Relaxed structures: Nb3Sc on amorphous Al2O3

The learned potential PET-MAD made the oxide and the electrode by melting and quenching. DFT then relaxed the atoms toward forces of 0.1 eV/Å.

A periodic stack of oxide and electrode (Al58Nb46O87Sc15), relaxed in r2SCAN:
206
Lattice="10.5 0 0 0 10.5 0 0 0 26.2959" pbc="T T T"
O 7.473 8.506 0.122
O 9.912 10.296 0.051
O 1.703 5.874 0.532
Al 9.857 3.343 0.604
O 6.96 5.688 0.655
Al 0.094 6.338 0.813
O 4.026 4.65 1.111
O 4.234 1.754 1.171
O 1.186 3.218 1.21
O 2.4 9.504 1.414
Al 4.922 0.011 1.524
O 6.494 3.223 1.471
O 9.033 2.006 1.556
O 9.758 4.924 1.573
Al 9.856 0.414 1.714
O 6.687 0.355 1.788
Al 7.26 9.076 1.837
Al 4.774 3.241 1.924
Al 2.641 5.418 1.904
O 5.47 8.723 1.872
O 0.191 7.638 2.039
O 0.844 1.016 2.34
Al 7.395 1.911 2.26
Al 7.128 5.835 2.39
Al 1.754 8.276 2.476
O 8.938 9.612 2.494
O 3.011 7.057 2.604
O 7.784 7.46 2.654
Al 2.339 0.278 2.943
Al 4.656 7.634 2.932
Al 1.306 2.778 2.951
O 5.547 6.131 3.123
O 4.122 0.1 3.162
Al 9.545 4.65 3.342
Al 9.372 7.904 3.269
O 2.072 4.534 3.38
O 7.793 4.547 3.471
O 4.816 3.451 3.625
O 1.518 9.421 3.842
O 10.393 3.218 3.944
O 2.363 1.787 3.995
O 7.479 1.973 4.029
O 9.809 6.202 4.002
Al 5.095 4.957 4.347
O 4.548 8.421 4.503
Al 4.73 10.168 4.761
Al 7.377 3.479 5.037
O 9.773 8.396 4.956
O 9.588 0.674 5.098
Al 2.297 4.982 5.149
Al 0.27 9.81 5.135
O 3.831 5.874 5.153
Al 7.714 0.875 5.539
O 6.278 10.351 5.508
Al 10.088 2.365 5.56
O 6.273 4.774 5.637
Al 2.675 1.865 5.718
Al 10.052 6.755 5.655
Al 4.408 7.368 5.88
O 3.642 0.363 6.038
O 8.919 3.625 6.006
O 1.187 6.118 5.955
O 3.05 3.577 6.056
O 1.057 2.008 6.462
O 1.118 9.826 6.629
O 8.761 6.316 6.744
O 5.931 7.222 6.668
O 3.295 8.034 7
Al 7.03 5.848 7.054
Sc 4.844 3.846 7.378
Al 2.738 9.7 7.439
Sc 5.75 0.53 7.648
Nb 7.721 2.606 7.833
Sc 1.974 6.683 8.014
Nb 1.66 3.521 8.078
Nb 9.688 4.648 8.067
Sc 0.23 0.429 8.207
Sc 5.393 7.679 8.63
Nb 8.714 7.055 9.161
Nb 6.823 4.622 9.477
Nb 9.84 2.695 9.936
Nb 8.08 9.405 9.914
Nb 4.061 5.003 10.034
Nb 4.771 2.364 10.07
Nb 2.632 10.021 10.114
Nb 0.37 8.106 10.214
Nb 2.09 2.189 10.274
Nb 7.356 1.668 10.376
Nb 1.374 4.963 10.38
Nb 5.362 10.122 10.516
Nb 3.222 7.525 10.74
Nb 9.118 5.066 11.168
Nb 10.296 0.295 11.328
Sc 6.491 7.118 11.37
Nb 6.296 4.192 12.125
Nb 0.991 6.159 12.562
Sc 9.188 7.995 12.7
Nb 2.571 0.843 12.768
Nb 8.425 2.373 12.828
Nb 0.536 3.025 12.804
Nb 1.595 8.788 12.761
Nb 4.509 8.968 12.753
Nb 7.49 10.105 12.761
Nb 5.501 1.498 12.882
Nb 3.311 3.558 12.879
Nb 3.885 6.003 12.928
Nb 8.982 5.166 13.87
Nb 10.192 0.244 14.166
Sc 6.47 6.798 14.479
Nb 6.444 3.859 14.663
Nb 3.423 7.639 15.014
Sc 1.343 5.067 15.118
Nb 5.534 9.741 15.203
Nb 7.577 1.175 15.254
Nb 2.467 10.209 15.316
Nb 4.515 1.955 15.352
Nb 1.714 2.224 15.388
Nb 0.319 8.007 15.351
Nb 9.551 3.009 15.564
Nb 8.273 8.843 15.863
Nb 4.095 4.95 16.142
Nb 9.037 5.863 16.464
Sc 10.317 0.393 16.955
Nb 5.691 7.64 17.058
Nb 2.426 6.808 17.151
Sc 6.574 4.116 17.635
Nb 3.728 9.27 17.605
Sc 6.425 0.105 17.793
Sc 3.42 1.883 17.904
Sc 0.754 4.164 18.04
Sc 10.206 7.731 18.313
Al 3.632 4.799 18.782
O 2.54 3.322 19.186
O 6.952 5.019 19.54
O 3.362 8.598 19.605
Al 8.731 4.476 19.657
O 6.822 10.32 19.892
O 0.008 3.594 20.03
O 9.117 8.152 20.033
Al 4.925 9.384 20.005
O 0.997 7.165 20.113
O 8.16 2.675 20.169
O 6.027 7.788 20.281
O 4.131 5.376 20.44
Al 5.798 6 20.426
Al 7.544 8.742 20.355
O 0.692 1.286 20.601
Al 1.67 2.932 20.661
Al 7.154 1.348 20.79
Al 2.397 7.924 20.864
Al 9.649 2.055 20.985
Al 10.058 7.132 21.093
O 9.33 5.524 21.162
O 8.622 0.65 21.621
O 2.794 1.841 21.648
O 4.631 10.077 21.579
O 1.755 4.416 21.792
O 1.657 9.248 21.797
Al 1.634 0.501 21.858
O 6.095 1.803 22.103
Al 0.011 4.561 22.124
Al 3.296 5.229 22.235
O 6.2 5.921 22.217
O 3.126 7.064 22.225
O 7.678 8.647 22.155
Al 4.353 2.068 22.387
O 10.034 2.914 22.489
O 4.519 3.83 22.587
O 10.451 7.39 22.832
Al 6.597 7.493 22.93
Al 8.366 10.127 23.056
Al 6.075 4.438 23.217
Al 5.15 10.044 23.216
O 0.786 0.293 23.414
O 7.514 3.461 23.393
Al 0.852 8.934 23.394
O 5.148 8.29 23.575
O 4.262 1 23.827
O 9.922 4.988 23.795
O 6.782 10.463 23.776
Al 7.028 1.754 23.883
Al 9.216 3.291 24.102
O 3.224 5.597 24.082
Al 9.39 6.603 24.11
Al 3.622 7.36 24.087
O 9.498 9.229 24.113
O 8.811 1.358 24.231
O 7.581 6.902 24.311
O 2.28 8.628 24.617
Al 10.478 0.863 24.904
O 5.735 4.714 24.944
O 0.189 2.679 25.298
O 6.156 2.225 25.359
O 3.378 3.14 25.38
Al 4.032 4.996 25.542
Al 4.482 1.623 25.553
O 1.781 0.815 25.73
O 4.66 6.904 25.667
O 9.853 7.194 25.748
O 8.544 3.747 25.773
Al 6.461 6.994 25.843
Al 9.081 8.833 25.782
Al 1.861 2.559 26.001
Al 2.68 9.817 25.967
Al 6.833 3.885 26.113
O 4.382 10.297 26.076

A periodic stack of oxide and electrode (Al58Nb46O87Sc15), relaxed in r2SCAN:
206
Lattice="10.5 0 0 0 10.5 0 0 0 26.9949" pbc="T T T"
Al 2.78 6.299 0.146
O 6.164 3.732 0.25
Al 0.335 0.895 0.419
O 3.474 4.529 0.404
O 8.889 5.014 0.372
O 6.19 6.209 0.446
O 4.009 1.688 0.534
Al 5.771 2.037 0.475
Al 2.788 2.963 0.709
O 1.698 10.256 0.802
Al 3.526 10.458 0.861
O 1.066 6.356 1.018
Al 7.228 4.943 1.13
Al 5.66 7.856 1.125
Al 1.072 8.283 1.083
O 3.958 7.219 1.304
O 9.726 8.516 1.296
Al 10.076 5.645 1.588
O 4.922 9.733 1.697
O 10.151 1.532 1.922
O 6.225 1.582 2.124
O 2.312 2.792 2.406
O 8.832 6.451 2.585
O 6.6 7.908 2.636
O 8.083 10.083 2.635
O 0.106 4.408 2.716
O 1.919 8.359 2.686
Al 6.289 10.308 2.727
O 7.184 4.404 2.823
Al 0.591 2.728 2.891
Al 8.463 8.264 2.864
Al 3.287 7.143 2.976
O 3.079 5.475 3.213
Al 6.463 2.853 3.346
Al 9.267 0.791 3.403
Al 3.137 3.86 3.649
O 7.829 1.962 4.141
O 4.746 3.055 4.072
Al 7.979 5.717 4.061
Al 0.975 8.537 4.202
O 10.091 9.733 4.224
O 0.084 1.825 4.304
Al 0.51 5.188 4.353
O 4.27 7.713 4.376
O 6.041 9.779 4.376
O 0.805 6.856 4.495
Al 6.126 7.82 4.501
O 8.086 7.687 4.616
O 1.675 3.843 4.783
O 9.339 4.973 4.967
O 6.414 5.906 4.995
O 1.988 9.182 5.467
Al 1.055 2.34 5.755
Al 4.496 2.501 5.814
O 2.87 1.766 5.902
Al 7.614 1.979 5.915
Al 3.425 8.198 5.876
Al 9.975 10.128 6.021
O 5.898 1.426 6.087
Al 5.813 10.122 6.095
O 6.407 8.402 6.419
O 4.144 9.762 6.425
O 8.601 0.646 6.453
Al 8.112 7.726 6.495
O 7.57 3.604 6.627
Al 2.523 0.099 6.724
O 0.731 0.69 6.666
O 4.812 4.003 6.661
Al 6.388 5.1 6.678
O 9.742 8.497 6.69
O 10.334 3.135 6.778
Al 9.311 4.621 6.755
O 8.056 6.014 7.031
O 3.235 6.939 7.068
O 0.108 5.735 7.482
Al 0.345 7.484 7.896
Sc 3.637 5.115 7.959
Sc 9.78 1.754 8.241
Nb 6.176 8.456 8.737
Nb 3.128 7.853 9.017
Sc 6.429 3.217 9.143
Nb 8.748 9.224 9.087
Sc 8.246 6.193 9.183
Nb 1.324 10.066 9.166
Nb 4.157 10.464 9.322
Nb 0.35 5.039 9.579
Nb 5.484 6.062 9.947
Sc 1.662 2.491 10.437
Nb 6.829 0.384 10.458
Nb 8.855 3.08 10.623
Nb 0.101 7.777 10.556
Nb 2.598 5.995 10.855
Nb 9.63 0.391 11.016
Nb 4.519 3.859 11.334
Nb 7.529 8.059 11.337
Nb 4.757 8.673 11.414
Nb 2.176 9.374 11.493
Nb 4.067 0.975 11.79
Nb 7.249 4.97 11.836
Nb 10.022 5.872 12.286
Nb 6.628 2.395 12.526
Nb 10.173 3.367 12.812
Nb 4.699 6.413 12.816
Sc 1.306 0.93 13.297
Sc 2.475 4.215 13.344
Nb 1.962 7.247 13.292
Sc 9.938 8.729 13.455
Nb 6.224 10.079 13.544
Sc 8.736 1.082 13.83
Nb 7.522 7.087 13.802
Nb 4.103 1.722 14.269
Nb 5.474 4.534 14.374
Nb 3.382 9.388 14.356
Nb 8.317 4.214 14.788
Nb 0.168 5.52 15.162
Nb 5.474 7.754 15.271
Nb 6.57 2.344 15.586
Nb 0.82 2.966 15.591
Nb 3.025 6.026 15.596
Nb 0.055 0.318 15.769
Nb 8.012 9.483 15.932
Nb 8.134 6.708 16.185
Sc 0.727 7.99 16.253
Nb 5.428 0.081 16.498
Nb 3.625 3.161 16.457
Nb 2.542 0.438 16.588
Nb 8.539 1.401 17.276
Sc 5.597 5.393 17.284
Nb 3.683 8.171 17.371
Nb 6.488 8.297 17.885
Sc 8.966 4.257 17.975
Nb 0.932 2.242 18.142
Sc 1.691 5.147 18.16
Nb 0.174 10.308 18.278
Sc 5.918 2.455 18.661
Nb 3.949 10.419 18.692
O 0.103 4.022 19.315
O 3.185 8.405 19.564
Al 9.14 1.575 19.816
O 6.702 7.961 20.051
O 1.916 5.685 20.16
Al 4.796 7.802 20.152
O 0.319 9.474 20.177
Sc 6.55 10.191 20.177
Al 6.134 4.948 20.301
O 5.774 3.194 20.573
O 4.633 5.996 20.643
Al 2.016 9.291 20.596
Al 0.541 6.583 20.884
O 9.443 7.409 20.952
O 8.666 0.304 21.068
Al 0.368 3.697 21.06
Al 3.206 5.023 21.309
Al 7.705 7.236 21.313
Al 9.513 9.244 21.382
O 9.514 2.594 21.469
O 4.932 9.162 21.454
O 2.079 3.472 21.576
O 1.6 7.811 21.604
O 7.039 5.69 21.894
O 6.524 0.886 21.976
O 0.043 5.223 22.025
O 2.394 10.283 22.081
Al 5.524 2.461 22.182
O 7.853 8.694 22.339
Al 8.191 1.757 22.362
O 4.348 3.893 22.546
Al 4.126 10.005 22.785
O 4.18 1.382 22.89
Al 2.926 2.666 22.945
O 2.995 5.881 22.923
O 10.305 9.634 22.927
O 7.086 3.086 22.98
Al 2.243 7.401 23.142
Al 7.049 10.037 23.098
Al 1.172 0.188 23.282
Al 7.062 4.784 23.467
O 1.334 1.877 23.701
Al 10.296 5.594 23.715
O 8.207 0.682 23.887
O 3.281 8.626 23.858
O 0.652 7.133 23.991
Al 3.971 4.973 24.108
O 5.657 9.779 24.095
O 8.596 5.287 24.279
Al 10.37 8.686 24.437
O 2.938 3.556 24.581
O 5.724 4.894 24.67
O 1.208 9.864 24.904
O 0.336 4.478 25.026
Al 1.346 3.024 25.081
O 9.087 8.296 25.448
Al 2.687 9.056 25.457
Al 8.224 1.21 25.577
O 3.785 6.08 25.613
O 8.842 2.751 25.722
Al 9.173 4.383 25.74
Al 5.761 9.904 25.837
O 6.529 0.995 26.231
O 4.035 9.847 26.243
Al 5.124 5.104 26.454
O 9.319 0.231 26.626
O 2.042 7.926 26.581
O 1.332 2.341 26.741
O 6.78 8.874 26.929
Al 8.653 9.04 26.919

A periodic stack of oxide and electrode (Al58Nb46O87Sc15), relaxed in r2SCAN:
206
Lattice="10.5 0 0 0 10.5 0 0 0 26.5861" pbc="T T T"
O 7.054 4.07 0.211
O 10.279 7.249 0.162
O 2.795 0.185 0.267
Al 5.365 4.001 0.399
Al 5.974 8.38 0.351
O 5.932 10.095 0.358
O 0.497 1.488 0.522
Al 0.763 3.258 0.79
Al 2.502 5.246 0.765
O 7.672 7.992 0.815
Al 5.95 1.144 1.05
O 4.427 7.801 0.999
O 1.185 9.031 1.186
Al 8.076 3.395 1.423
O 7.665 1.597 1.472
Al 1.285 0.246 1.593
O 2.402 3.512 1.572
O 9.822 3.682 1.73
Al 0.514 7.472 1.946
O 1.878 6.306 1.999
O 5.051 4.037 2.219
O 4.684 1.385 2.356
Al 3.716 2.925 2.637
O 9.47 6.609 2.575
O 6.252 6.75 2.605
Al 7.906 7.525 2.642
Al 4.614 7.479 2.715
O 10.247 0.392 2.835
Al 8.443 0.522 2.803
O 7.76 4.432 2.835
O 2.219 0.686 3.038
O 7.985 9.293 3.109
Al 6.161 5.059 3.173
Al 3.893 0.114 3.285
Al 9.544 4.871 3.275
O 4.5 8.992 3.625
O 3.834 6.292 3.743
O 0.795 4.83 3.811
Al 2.003 6.211 3.836
O 1.038 7.772 3.828
O 7.596 1.299 4.053
Al 0.797 0.77 4.252
O 3.217 3.091 4.353
O 7.858 7.281 4.625
O 4.265 0.529 4.914
O 0.359 2.348 4.866
O 5.997 5.242 4.915
Al 7.948 9.016 4.913
Al 1.554 3.74 4.998
O 8.914 4.591 5.095
Al 0.508 8.577 5.333
O 1.509 10.102 5.444
Al 7.622 5.772 5.546
O 9.497 9.489 5.543
Al 6.988 1.208 5.628
O 2.48 5.507 5.556
Al 4.364 5.876 5.619
Al 4.789 9.335 5.559
Al 3.996 2.081 5.656
O 6.562 9.858 5.71
O 5.656 2.287 6.238
Al 9.535 3.216 6.165
O 4.49 7.616 6.179
O 8.427 1.769 6.495
O 0.695 4.079 6.575
O 0.65 7.324 6.563
O 2.632 1.92 6.716
Al 2.233 0.173 7.108
O 4.582 4.739 7.089
Al 1.377 5.731 7.051
O 3.997 9.954 7.136
O 7.466 6.173 7.218
Nb 9.752 0.332 7.647
Al 5.813 3.487 7.692
Sc 1.192 2.595 8.108
Sc 3.338 8.186 8.056
Sc 6.705 7.53 8.53
Nb 0.093 7.989 8.56
Sc 5.416 0.155 8.696
Nb 8.332 2.386 8.733
Nb 8.071 4.967 8.831
Sc 3.768 5.189 8.992
Nb 8.498 9.976 9.599
Nb 1.186 10.202 9.645
Sc 0.701 4.991 10.073
Sc 5.578 2.783 10.607
Nb 9.055 6.948 10.57
Nb 2.561 2.73 10.745
Nb 4.327 7.96 10.745
Nb 3.572 0.21 10.809
Nb 1.711 7.715 10.822
Nb 10.048 1.74 10.869
Nb 6.187 5.826 10.961
Nb 6.801 8.811 11.219
Nb 8.435 4.103 11.394
Nb 7.588 1.258 12.009
Nb 3.282 5.312 11.963
Nb 9.717 9.176 11.965
Sc 1.593 0.385 12.787
Nb 0.842 3.421 12.829
Nb 0.42 6.212 12.924
Nb 4.994 10.298 12.923
Nb 8.107 6.538 13.063
Nb 3.673 2.409 13.247
Nb 5.441 7.328 13.419
Sc 5.825 4.372 13.683
Nb 9.447 0.759 13.932
Sc 2.712 8.121 13.859
Nb 7.439 9.334 13.91
Nb 8.729 3.418 14.001
Nb 2.5 4.899 14.586
Nb 9.845 8.109 14.85
Nb 6.42 1.506 14.88
Nb 3.414 0.455 15.217
Nb 1.122 2.319 15.317
Nb 9.94 5.025 15.393
Nb 7.126 6.922 15.642
Nb 0.837 10.003 15.814
Nb 5.393 9.089 15.862
Nb 4.034 3.033 16.118
Nb 4.322 5.997 16.178
Nb 1.391 6.946 16.303
Nb 6.784 4.253 16.423
Sc 8.305 9.96 16.567
Sc 9.143 2.517 17.064
Nb 3.113 8.865 17.228
Nb 5.364 0.929 17.26
Nb 8.947 6.658 17.392
Sc 1.601 4.378 17.561
Sc 1.901 1.214 17.966
Nb 0.106 8.426 18.144
Nb 5.542 6.909 18.27
Nb 7.008 8.673 18.617
Sc 4.684 3.83 18.721
Al 8.028 4.35 18.889
O 9.114 2.869 19.137
Al 2.382 6.777 19.051
O 2.403 4.958 19.506
O 3.903 7.667 19.656
O 1.172 1.916 19.921
O 5.807 2.647 19.983
O 5.744 9.966 19.997
Al 8.821 6.847 20.203
O 1.155 7.612 20.152
Al 9.821 1.76 20.355
O 7.813 5.312 20.416
Al 6.392 1.034 20.509
Al 1.392 9.318 20.546
Al 4.381 9.072 20.637
O 10.406 10.302 20.551
O 8.057 8.409 20.689
O 2.961 10.234 20.72
O 8.12 0.856 20.766
Al 2.405 1.416 21.102
O 3.403 2.915 21.064
Al 2.397 4.425 21.196
Al 8.853 9.825 21.239
O 4.995 5.161 21.547
Al 5.141 3.079 21.671
Al 6.779 5.15 21.789
O 2.437 6.122 21.831
O 9.764 6.562 21.758
O 5.476 1.23 22.034
O 9.776 2.531 22.01
Al 0.925 7.042 22.154
O 6.92 3.477 22.279
O 1.285 8.778 22.335
Al 4.056 6.465 22.43
O 4.509 8.286 22.371
O 1.523 1.063 22.643
O 1.815 3.834 22.867
O 7.219 6.369 22.916
O 9.313 9.984 23.004
Al 0.621 2.537 23.207
Al 8.396 2.949 23.153
Al 0.652 10.09 23.273
Al 9.179 6.101 23.431
O 4.691 3.177 23.501
Al 5.654 1.705 23.714
O 9.052 4.413 23.807
O 0.445 6.503 23.906
O 6.612 9.3 23.909
Al 4.749 9.379 23.907
O 7.421 1.548 24.026
Al 3.216 3.946 24.1
O 3.796 5.759 24.065
Al 6.939 7.529 24.141
Al 8.046 10.385 24.206
O 4.52 0.562 24.46
O 10.166 1.813 24.486
O 8.588 7.433 24.675
O 3.651 8.607 25.015
O 1.018 9.871 25.017
O 2.633 2.721 25.214
O 5.802 7.302 25.444
Al 0.741 6.307 25.602
Al 4.027 6.823 25.598
Al 10.398 0.62 25.698
O 8.945 10.014 25.744
Al 3.59 1.389 25.806
O 2.283 7.002 26.12
Al 8.941 8.211 26.212
Al 2.29 9.016 26.186
O 1.066 4.716 26.353
O 5.021 2.272 26.543
O 4.105 5.177 26.556

A periodic stack of oxide and electrode (Al58Nb46O87Sc15), relaxed in r2SCAN:
206
Lattice="10.5 0 0 0 10.5 0 0 0 27.3931" pbc="T T T"
Al 3.711 1.615 0.029
O 5.63 7.95 0.149
Al 9.275 5.75 0.315
Al 2.007 5.93 0.345
O 5.053 0.347 0.432
Al 6.177 3.62 0.501
O 8.615 4.08 0.582
Al 4.424 9.204 0.579
Al 9.774 10.102 0.643
O 7.139 2.169 0.682
Al 6.777 0.486 0.832
O 8.191 6.943 0.796
O 9.943 1.336 0.928
O 0.34 5.6 1.046
O 1.12 9.893 1.136
O 5.767 5.24 1.342
Al 6.578 6.871 1.278
O 2.234 7.496 1.255
Al 1.273 1.173 1.429
Al 8.926 2.617 1.679
O 3.01 1.668 1.89
O 2.531 4.907 1.855
O 9.416 9.197 2.085
Al 4.202 5.175 2.241
O 4.008 9.279 2.324
O 6.756 10.124 2.465
O 0.026 3.235 2.567
Al 0.885 4.771 2.574
Al 2.857 7.976 2.784
O 6.815 7.525 2.957
Al 7.99 8.9 3.04
O 7.981 2.184 3.055
O 4.168 6.76 3.093
O 0.748 0.725 3.281
O 4.598 3.868 3.345
Al 0.185 9.538 3.322
Al 3.588 2.364 3.394
Al 5.186 10.114 3.368
O 5.047 1.309 3.852
O 1.563 8.47 3.903
Al 0.494 2.297 4.074
Al 5.519 7.31 4.178
Al 6.852 1.859 4.275
O 2.172 3.011 4.308
O 0.818 5.357 4.253
O 9.181 9 4.395
O 5.339 8.985 4.725
Al 5.273 4.336 4.934
O 6.647 3.339 5.212
O 5.743 5.999 5.247
O 9.871 2.314 5.33
Al 2.321 4.712 5.418
O 7.357 0.643 5.472
O 2.789 6.519 5.694
Al 1.759 7.933 5.685
Al 10.342 5.601 5.803
O 3.927 4.218 6.007
O 8.726 5.201 5.975
Al 9.264 8.77 6.14
O 0.05 7.431 6.208
Al 8.856 1.32 6.285
Al 7.692 3.992 6.562
O 2.004 9.432 6.562
Sc 6.177 9.772 6.598
O 9.865 10.381 6.646
O 1.046 4.573 6.678
O 7.735 8.567 6.944
Sc 4.729 5.852 7.198
O 8.114 2.472 7.403
Al 0.919 0.078 7.548
O 1.37 1.811 7.656
O 6.37 4.466 7.699
Al 0.913 3.511 8.159
Nb 2.843 8.83 8.521
Nb 0.303 7.662 8.7
Sc 6.498 2.499 8.794
Nb 2.468 5.846 8.952
Sc 7.66 8.179 9.011
Sc 2.754 1.638 9.301
Al 6.763 5.316 9.367
Nb 5.189 10.196 9.403
Nb 9.745 5.728 9.933
Nb 4.807 7.338 9.95
Nb 0.55 9.773 10.37
Sc 9.809 2.611 10.555
Sc 7.925 0.509 10.88
Nb 1.712 4.057 10.871
Nb 4.315 4.849 11
Nb 1.843 7.043 11.034
Nb 3.339 9.661 11.151
Nb 7.13 3.501 11.589
Nb 9.389 8.118 11.561
Nb 4.816 1.836 11.659
Nb 6.24 9.267 11.696
Sc 7.192 6.336 12.02
Nb 1.498 1.032 12.12
Nb 10.098 5.207 12.428
Nb 4.508 7.422 12.811
Nb 1.64 8.665 13.193
Nb 9.618 10.187 13.265
Nb 2.697 3.141 13.391
Nb 2.394 5.931 13.505
Nb 5.333 4.203 13.568
Nb 4.217 0.039 13.682
Nb 10.226 2.445 13.674
Sc 7.137 1.586 13.825
Nb 9.498 7.21 14.219
Nb 8.171 4.451 14.321
Sc 6.969 8.952 14.332
Nb 1.538 0.143 15.052
Nb 0.567 4.91 15.173
Nb 3.847 8.345 15.226
Nb 4.449 2.197 15.458
Sc 6.198 6.373 15.608
Nb 9.331 0.575 15.822
Nb 3.534 5.048 15.802
Nb 1.069 7.541 16.091
Nb 1.802 2.579 16.22
Nb 6.181 0.454 16.352
Nb 6.635 3.551 16.605
Nb 9.43 3.076 16.721
Nb 8.996 5.831 16.746
Nb 8.607 8.632 16.808
Nb 3.268 10.258 16.969
Nb 3.776 7.154 17.673
Nb 5.82 9.01 17.664
Nb 0.566 9.426 17.87
Nb 0.666 1.453 18.192
Nb 4.362 4.698 18.18
Sc 1.251 4.904 18.23
Sc 8.217 0.709 18.576
Sc 4.552 1.806 18.566
Sc 6.893 6.601 18.617
Al 8.338 4.029 19.003
O 8.697 5.822 19.089
Al 9.806 7.251 19.499
O 2.66 4.356 19.78
O 0.687 6.077 19.809
O 0.426 8.739 19.86
O 3.334 1.587 20.183
Al 4.78 6.514 20.176
O 0.592 2.271 20.372
O 8.707 0.688 20.633
O 8.605 7.97 20.836
Al 2.178 2.94 20.854
O 8.426 3.792 20.857
O 6.438 6.213 20.935
Al 2.011 5.745 20.953
Al 9.458 2.273 21.064
Al 1.222 8.819 21.381
Al 8.929 9.628 21.444
O 3.605 6.58 21.484
Al 3.457 0.748 21.726
O 2.838 9.515 21.785
Al 7.249 4.817 21.883
Al 7.125 7.649 21.959
O 1.716 4.353 22.065
O 1.315 7.181 22.075
O 0.005 9.678 22.353
O 2.767 2.204 22.49
Al 3.733 8.039 22.514
O 5.463 8.385 22.468
O 4.927 0.736 22.693
O 6.366 3.588 22.685
O 7.631 9.396 22.651
O 9.518 2.169 22.881
O 7.727 6.252 23.028
Al 6.08 9.99 23.372
Al 5.493 2.35 23.501
Al 2.612 3.746 23.548
Al 0.841 6.321 23.53
O 10.034 5.132 23.682
Al 10.224 3.417 23.975
O 6.783 1.177 24.138
Al 0.132 9.438 24.108
Al 8.499 1.386 24.176
O 2.299 5.518 24.16
O 10.237 7.652 24.22
O 3.137 8.135 24.209
O 4.254 3.491 24.391
Al 8.815 6.496 24.43
O 1.307 2.893 24.577
O 9.198 10.338 24.739
O 1.562 10.283 24.755
O 5.337 9.336 24.971
Al 3.47 9.725 25.133
O 8.991 2.803 25.191
O 4.933 6.354 25.272
Al 3.073 6.603 25.323
O 7.664 7.807 25.324
Al 1.909 1.43 25.408
O 3.64 1.002 25.549
Al 5.899 7.769 25.66
Al 4.687 4.482 25.867
O 8.992 5.531 25.953
Al 8.611 9.145 25.967
Al 8.212 3.965 26.205
O 6.492 4.22 26.218
O 1.606 7.058 26.325
O 3.275 5.289 26.669
O 10.22 8.948 26.716
O 3.142 9.147 26.796
O 1.873 1.684 27.151
Al 1.476 8.568 27.316
O 8.001 10.096 27.317
O 4.569 3.154 27.358
